Relaxed point defects in Nd2Hf2O7 (Fd-3m)

Each is one defect in a periodic cell, named by the atoms that it adds and removes. Nearby atoms may have rearranged, and its site needn't be the most stable one. Unless it was free, the lattice is the bulk crystal's, which may come from another functional.

O in place of one Hf atom (Hf15Nd16O57, charge -4), loosely relaxed in r2SCAN:
88
Lattice="0 10.6699 0 -10.6699 0 0 0 0 10.6699" pbc="T T T"
Nd -10.636 10.59 0.041
O -1.329 3.985 0.826
O -6.694 9.345 0.821
O -4.076 3.487 1.218
O -9.338 1.334 1.32
O -1.783 1.35 1.322
O -9.353 4.475 1.314
O -7.161 6.636 1.271
O -4.029 6.655 1.27
O -0.883 6.681 1.308
O -9.356 8.846 1.312
O -3.998 9.819 1.312
O -6.207 1.322 1.356
O -6.672 4.012 1.827
O -1.331 9.342 1.787
Nd 0 2.711 2.628
Hf -2.673 10.661 2.643
Nd -7.93 0.134 2.716
Hf -5.306 2.732 2.696
Hf -7.966 5.365 2.698
Nd -5.432 7.879 2.687
Hf -0.016 7.982 2.66
Nd -2.748 5.396 2.763
O -4.038 1.279 3.49
O -9.396 6.635 3.502
O -4.179 3.901 3.852
O -6.786 6.442 3.879
O -1.32 0.903 3.962
O -6.668 1.861 4.001
O -8.849 4.01 3.992
O -1.305 3.988 3.988
O -1.28 7.091 4.027
O -9.845 9.336 3.977
O -6.681 9.383 3.996
O -3.902 6.872 4.068
O -3.428 9.47 4.11
O -9.32 1.327 4.446
Nd -2.78 2.608 5.142
Nd -8.011 7.872 5.212
Hf -2.717 7.918 5.276
Hf -0.01 10.665 5.316
Hf -7.973 2.732 5.361
Nd -0.047 5.291 5.394
Nd -5.286 10.512 5.404
O -1.351 9.334 6.179
O -6.818 3.903 6.486
O -4.187 5.47 6.518
O -7.179 1.278 6.627
O -4.016 1.282 6.649
O -9.457 3.478 6.585
O -9.398 6.652 6.646
O -4.047 8.734 6.621
O -0.876 1.308 6.679
O -3.937 4.016 6.723
O -1.71 6.703 6.669
O -9.352 9.818 6.671
O -6.606 6.896 6.756
O -1.301 4.066 7.176
O -6.542 9.486 7.271
Nd -5.515 2.616 7.895
Nd -7.888 5.406 7.92
Hf -2.735 5.351 7.944
Nd -0.064 7.996 7.923
Nd -2.637 0.083 8.04
Hf -0.028 2.681 7.983
Hf -5.388 7.917 7.95
Hf -8.026 10.665 8.001
O -9.346 1.354 8.895
O -4 6.71 8.971
O -1.371 1.77 9.299
O -9.837 3.984 9.341
O -1.364 6.245 9.309
O -8.885 9.344 9.339
O -4.479 9.339 9.319
O -1.334 9.349 9.334
O -6.712 0.913 9.354
O -6.681 3.99 9.363
O -3.51 4.061 9.366
O -6.645 7.093 9.385
O -3.994 1.315 9.785
O -9.363 6.686 9.785
Nd -8.058 2.723 10.64
Hf -2.683 2.682 10.643
Nd -5.292 5.286 10.63
Hf -0.029 5.362 10.64
Nd -2.746 7.995 10.605
Hf -8.008 7.983 10.654
Hf -5.35 10.667 10.653
